Relaxed structures from a DFT study of the reaction SiH4(g) → SiH3* + H* (dissociative adsorption) at the two atoms of one dimer (bare Ge and bare Ge) on clean Si0.5Ge0.5(001)-2×1, strained to the lattice of Si (−2.0%)

They can include metastable forms and reference structures, such as a clean host or a free molecule. Learned potentials proposed many of the starting structures, and made any amorphous part.

A slab (Ge57H36Si56), relaxed in r2SCAN+rVV10 with the first 64 atoms held:
149
Lattice="15.3748 0 0 0 15.3748 0 0 0 25" pbc="T T F"
H 1.922 0.803 6.033
H 5.766 0.766 6
H 9.609 0.803 6.033
H 13.453 0.766 6
H 1.922 3.04 6.033
H 9.609 3.04 6.033
H 5.766 3.078 6
H 13.453 3.078 6
H 1.922 4.647 6.033
H 5.766 4.647 6.033
H 9.609 4.61 6
H 13.453 4.61 6
H 1.922 6.884 6.033
H 5.766 6.884 6.033
H 9.609 6.921 6
H 13.453 6.921 6
H 1.922 8.453 6
H 5.766 8.453 6
H 9.609 8.453 6
H 13.453 8.491 6.033
H 13.453 10.728 6.033
H 1.922 10.765 6
H 5.766 10.765 6
H 9.609 10.765 6
H 1.922 12.335 6.033
H 5.766 12.335 6.033
H 9.609 12.297 6
H 13.453 12.335 6.033
H 1.922 14.571 6.033
H 5.766 14.571 6.033
H 9.609 14.609 6
H 13.453 14.571 6.033
Si 1.922 1.922 7.018
Ge 5.766 1.922 7.018
Si 9.609 1.922 7.018
Ge 13.453 1.922 7.018
Si 1.922 5.766 7.018
Si 5.766 5.766 7.018
Ge 9.609 5.766 7.018
Ge 13.453 5.766 7.018
Ge 1.922 9.609 7.018
Ge 5.766 9.609 7.018
Ge 9.609 9.609 7.018
Si 13.453 9.609 7.018
Si 1.922 13.453 7.018
Si 5.766 13.453 7.018
Ge 9.609 13.453 7.018
Si 13.453 13.453 7.018
Si 0 1.922 8.424
Ge 3.844 1.922 8.424
Si 7.687 1.922 8.424
Ge 11.531 1.922 8.424
Ge 0 5.766 8.424
Si 3.844 5.766 8.424
Ge 7.687 5.766 8.424
Ge 11.531 5.766 8.424
Ge 0 9.609 8.424
Si 3.844 9.609 8.424
Si 7.687 9.609 8.424
Si 11.531 9.609 8.424
Ge 0 13.453 8.424
Ge 3.844 13.453 8.424
Si 7.687 13.453 8.424
Si 11.531 13.453 8.424
Si 7.664 0 9.79
Si 15.318 0.028 9.813
Ge 7.68 3.82 9.838
Si 11.607 3.847 9.827
Ge 15.339 3.814 9.841
Si 3.898 3.868 9.788
Ge 3.83 7.688 9.82
Ge 11.532 7.72 9.843
Si 15.344 7.685 9.823
Ge 3.883 11.503 9.836
Si 7.698 11.528 9.771
Si 11.556 11.531 9.781
Si 15.369 11.534 9.813
Ge 3.831 -0.001 9.871
Ge 7.655 7.713 9.853
Ge 11.547 15.34 9.856
Si 1.848 0.03 11.147
Ge 1.984 3.814 11.146
Si 1.869 7.718 11.141
Si 1.909 11.513 11.117
Si 9.619 11.53 11.09
Si 9.56 15.353 11.146
Ge 9.677 3.823 11.171
Si 9.595 7.736 11.184
Ge 5.749 3.843 11.318
Si 13.45 3.818 11.299
Ge 13.468 7.71 11.312
Ge 5.84 11.52 11.297
Ge 13.471 11.544 11.268
Ge 5.784 15.368 11.316
Si 13.464 15.372 11.294
Ge 5.727 7.694 11.353
Si 1.921 1.896 12.528
Si 9.602 1.871 12.501
Ge 1.917 5.79 12.535
Si 1.907 9.631 12.465
Si 9.6 9.655 12.487
Ge 1.904 13.449 12.492
Si 9.584 13.422 12.458
Ge 9.62 5.813 12.56
Si 13.431 1.909 12.676
Si 13.491 9.635 12.73
Si 13.492 13.476 12.705
Ge 5.718 1.919 12.814
Ge 13.485 5.736 12.762
Ge 5.761 5.755 12.83
Ge 5.768 9.624 12.831
Ge 5.789 13.436 12.809
Ge 0.026 1.849 14.033
Ge 11.464 2.044 14.043
Si 0.099 9.542 13.996
Si 3.676 9.699 14.03
Ge 11.471 9.724 14.011
Ge 11.465 13.303 13.982
Ge 7.806 1.784 14.08
Si 3.685 1.993 14.089
Si 0.083 5.911 14.106
Si 7.828 9.544 14.075
Si 3.743 13.274 14.077
Si 7.833 13.547 14.072
Si 0.044 13.564 14.067
Ge 3.756 5.636 14.225
Ge 11.501 5.59 14.175
Ge 7.787 5.927 14.185
Si 0.918 3.883 14.828
Si 2.793 7.696 14.814
Si 8.726 11.546 14.804
Si 0.947 11.559 14.776
Ge 10.594 7.678 14.94
Ge 2.853 15.305 14.886
Ge 10.549 15.346 14.857
Ge 8.709 3.837 15.043
Si 0.563 7.76 15.51
Si 8.264 15.319 15.599
Ge 3.162 3.743 15.739
Si 11.065 3.771 15.698
Ge 3.218 11.482 15.658
Ge 11.003 11.528 15.687
Ge 0.468 15.364 15.689
Ge 8.233 7.809 15.772
H 5.948 2.535 16.751
H 8.047 3.709 16.957
H 6.002 4.976 17.069
Si 6.597 3.673 17.433
H 6.657 3.48 18.899

A slab (Ge57H36Si56), relaxed in r2SCAN+rVV10 with the first 64 atoms held:
149
Lattice="15.3748 0 0 0 15.3748 0 0 0 25" pbc="T T F"
H 1.922 0.803 6.033
H 5.766 0.766 6
H 9.609 0.803 6.033
H 13.453 0.766 6
H 1.922 3.04 6.033
H 9.609 3.04 6.033
H 5.766 3.078 6
H 13.453 3.078 6
H 1.922 4.647 6.033
H 5.766 4.647 6.033
H 9.609 4.61 6
H 13.453 4.61 6
H 1.922 6.884 6.033
H 5.766 6.884 6.033
H 9.609 6.921 6
H 13.453 6.921 6
H 1.922 8.453 6
H 5.766 8.453 6
H 9.609 8.453 6
H 13.453 8.491 6.033
H 13.453 10.728 6.033
H 1.922 10.765 6
H 5.766 10.765 6
H 9.609 10.765 6
H 1.922 12.335 6.033
H 5.766 12.335 6.033
H 9.609 12.297 6
H 13.453 12.335 6.033
H 1.922 14.571 6.033
H 5.766 14.571 6.033
H 9.609 14.609 6
H 13.453 14.571 6.033
Si 1.922 1.922 7.018
Ge 5.766 1.922 7.018
Si 9.609 1.922 7.018
Ge 13.453 1.922 7.018
Si 1.922 5.766 7.018
Si 5.766 5.766 7.018
Ge 9.609 5.766 7.018
Ge 13.453 5.766 7.018
Ge 1.922 9.609 7.018
Ge 5.766 9.609 7.018
Ge 9.609 9.609 7.018
Si 13.453 9.609 7.018
Si 1.922 13.453 7.018
Si 5.766 13.453 7.018
Ge 9.609 13.453 7.018
Si 13.453 13.453 7.018
Si 0 1.922 8.424
Ge 3.844 1.922 8.424
Si 7.687 1.922 8.424
Ge 11.531 1.922 8.424
Ge 0 5.766 8.424
Si 3.844 5.766 8.424
Ge 7.687 5.766 8.424
Ge 11.531 5.766 8.424
Ge 0 9.609 8.424
Si 3.844 9.609 8.424
Si 7.687 9.609 8.424
Si 11.531 9.609 8.424
Ge 0 13.453 8.424
Ge 3.844 13.453 8.424
Si 7.687 13.453 8.424
Si 11.531 13.453 8.424
Si 7.666 0 9.789
Si 15.317 0.029 9.814
Ge 7.678 3.816 9.833
Si 11.605 3.847 9.833
Ge 15.335 3.814 9.843
Si 3.897 3.867 9.787
Ge 3.829 7.688 9.817
Ge 7.655 7.714 9.848
Ge 11.534 7.718 9.846
Si 15.345 7.686 9.824
Ge 3.882 11.504 9.834
Si 7.702 11.529 9.769
Si 11.559 11.53 9.781
Si 15.369 11.533 9.814
Ge 3.831 -0.001 9.87
Ge 11.546 15.342 9.861
Si 1.847 0.029 11.146
Ge 1.982 3.814 11.144
Si 1.87 7.718 11.14
Si 1.909 11.51 11.118
Si 9.621 11.522 11.089
Ge 9.668 3.808 11.172
Si 9.592 7.726 11.179
Si 9.557 15.349 11.152
Si 13.465 0.004 11.301
Ge 5.752 3.84 11.31
Si 13.449 3.825 11.31
Ge 5.728 7.7 11.344
Ge 13.472 7.709 11.32
Ge 5.842 11.526 11.288
Ge 13.472 11.544 11.273
Ge 5.785 15.367 11.312
Si 1.924 1.895 12.525
Si 9.598 1.865 12.519
Ge 1.926 5.79 12.532
Ge 9.627 5.794 12.548
Si 1.913 9.628 12.468
Si 9.608 9.644 12.482
Ge 1.906 13.447 12.491
Si 9.589 13.413 12.457
Si 13.439 1.917 12.69
Si 13.496 9.635 12.74
Si 13.496 13.479 12.708
Ge 5.722 1.917 12.807
Ge 13.498 5.742 12.783
Ge 5.776 5.757 12.81
Ge 5.777 9.633 12.817
Ge 5.792 13.437 12.806
Ge 0.04 1.859 14.042
Si 0.109 9.54 14.004
Si 3.694 9.714 14.022
Ge 11.466 9.745 14.008
Ge 11.468 13.319 13.983
Ge 7.789 1.787 14.111
Si 3.692 1.998 14.081
Ge 11.469 2.052 14.061
Si 0.107 5.905 14.121
Si 7.833 9.551 14.06
Si 3.745 13.279 14.074
Si 0.048 13.566 14.069
Si 7.836 13.551 14.067
Ge 3.778 5.627 14.203
Ge 11.476 5.632 14.152
Ge 7.779 5.95 14.187
Si 0.96 3.881 14.847
Si 2.846 7.698 14.796
Si 0.952 11.562 14.777
Si 8.728 11.552 14.794
Ge 2.857 15.312 14.882
Ge 10.546 15.356 14.869
Ge 8.72 3.86 14.962
Ge 10.616 7.718 15.036
Si 0.629 7.76 15.504
Si 8.261 15.308 15.611
Ge 3.22 3.746 15.747
Si 11.022 3.812 15.664
Ge 3.225 11.488 15.656
Ge 11.002 11.54 15.682
Ge 0.476 15.365 15.689
Ge 8.198 7.832 15.783
H 11.264 7.87 16.903
H 13.355 9.071 16.891
H 13.314 6.603 16.988
Si 12.7 7.867 17.438
H 12.564 7.926 18.911

A slab (Ge57H36Si56), relaxed in r2SCAN+rVV10 with the first 64 atoms held:
149
Lattice="15.3748 0 0 0 15.3748 0 0 0 25" pbc="T T F"
H 1.922 0.803 6.033
H 5.766 0.766 6
H 9.609 0.803 6.033
H 13.453 0.766 6
H 1.922 3.04 6.033
H 9.609 3.04 6.033
H 5.766 3.078 6
H 13.453 3.078 6
H 1.922 4.647 6.033
H 5.766 4.647 6.033
H 9.609 4.61 6
H 13.453 4.61 6
H 1.922 6.884 6.033
H 5.766 6.884 6.033
H 9.609 6.921 6
H 13.453 6.921 6
H 1.922 8.453 6
H 5.766 8.453 6
H 9.609 8.453 6
H 13.453 8.491 6.033
H 13.453 10.728 6.033
H 1.922 10.765 6
H 5.766 10.765 6
H 9.609 10.765 6
H 1.922 12.335 6.033
H 5.766 12.335 6.033
H 9.609 12.297 6
H 13.453 12.335 6.033
H 1.922 14.571 6.033
H 5.766 14.571 6.033
H 9.609 14.609 6
H 13.453 14.571 6.033
Si 1.922 1.922 7.018
Ge 5.766 1.922 7.018
Si 9.609 1.922 7.018
Ge 13.453 1.922 7.018
Si 1.922 5.766 7.018
Si 5.766 5.766 7.018
Ge 9.609 5.766 7.018
Ge 13.453 5.766 7.018
Ge 1.922 9.609 7.018
Ge 5.766 9.609 7.018
Ge 9.609 9.609 7.018
Si 13.453 9.609 7.018
Si 1.922 13.453 7.018
Si 5.766 13.453 7.018
Ge 9.609 13.453 7.018
Si 13.453 13.453 7.018
Si 0 1.922 8.424
Ge 3.844 1.922 8.424
Si 7.687 1.922 8.424
Ge 11.531 1.922 8.424
Ge 0 5.766 8.424
Si 3.844 5.766 8.424
Ge 7.687 5.766 8.424
Ge 11.531 5.766 8.424
Ge 0 9.609 8.424
Si 3.844 9.609 8.424
Si 7.687 9.609 8.424
Si 11.531 9.609 8.424
Ge 0 13.453 8.424
Ge 3.844 13.453 8.424
Si 7.687 13.453 8.424
Si 11.531 13.453 8.424
Si 7.665 -0.001 9.788
Si 15.317 0.029 9.813
Ge 7.676 3.817 9.835
Si 11.603 3.847 9.832
Ge 15.336 3.814 9.842
Si 3.898 3.869 9.789
Ge 3.83 7.688 9.818
Ge 7.654 7.714 9.848
Ge 11.532 7.718 9.845
Si 15.344 7.685 9.822
Ge 3.885 11.503 9.836
Si 7.7 11.528 9.771
Si 11.558 11.531 9.78
Si 15.372 11.534 9.812
Ge 11.546 15.342 9.86
Ge 3.83 15.373 9.87
Si 1.847 0.028 11.147
Ge 1.982 3.815 11.146
Si 1.869 7.715 11.138
Si 1.911 11.511 11.117
Si 9.621 11.521 11.09
Ge 9.666 3.807 11.172
Si 9.59 7.726 11.179
Si 9.556 15.348 11.15
Si 13.465 0.006 11.299
Ge 5.752 3.845 11.319
Si 13.449 3.824 11.305
Ge 5.728 7.699 11.348
Ge 13.471 7.71 11.315
Ge 5.843 11.52 11.297
Ge 13.474 11.55 11.266
Ge 5.784 15.366 11.313
Si 1.924 1.895 12.523
Si 9.595 1.862 12.517
Ge 1.922 5.791 12.538
Ge 9.622 5.793 12.548
Si 1.912 9.626 12.463
Si 9.606 9.643 12.483
Ge 1.907 13.446 12.494
Si 9.587 13.413 12.457
Si 13.44 1.919 12.688
Si 13.5 9.64 12.726
Si 13.497 13.482 12.705
Ge 5.72 1.916 12.808
Ge 13.499 5.74 12.774
Ge 5.774 5.765 12.825
Ge 5.777 9.625 12.832
Ge 5.793 13.436 12.809
Ge 0.042 1.871 14.038
Si 0.106 9.55 13.993
Si 3.683 9.701 14.028
Ge 11.475 9.75 13.993
Ge 11.469 13.318 13.979
Ge 7.787 1.783 14.11
Si 3.689 1.994 14.08
Ge 11.468 2.047 14.055
Ge 11.48 5.625 14.138
Si 0.096 5.917 14.123
Si 7.842 9.547 14.074
Si 3.746 13.275 14.078
Si 7.837 13.549 14.07
Si 0.046 13.575 14.071
Ge 3.768 5.637 14.218
Ge 7.785 5.955 14.2
Si 0.957 3.895 14.846
Si 2.806 7.697 14.817
Si 0.949 11.57 14.775
Si 8.736 11.551 14.797
Ge 2.857 15.309 14.884
Ge 10.545 15.353 14.867
Ge 8.718 3.856 14.959
Ge 10.65 7.718 15.02
Si 0.574 7.775 15.519
Si 8.262 15.307 15.613
Ge 0.475 0.002 15.689
Ge 3.214 3.743 15.747
Si 11.019 3.806 15.653
Ge 3.219 11.482 15.656
Ge 11.014 11.537 15.678
Ge 8.239 7.832 15.8
H 11.682 8.009 16.722
H 13.269 6.233 17.167
Si 12.345 7.183 17.819
H 11.261 6.496 18.549
H 13.054 8.163 18.669
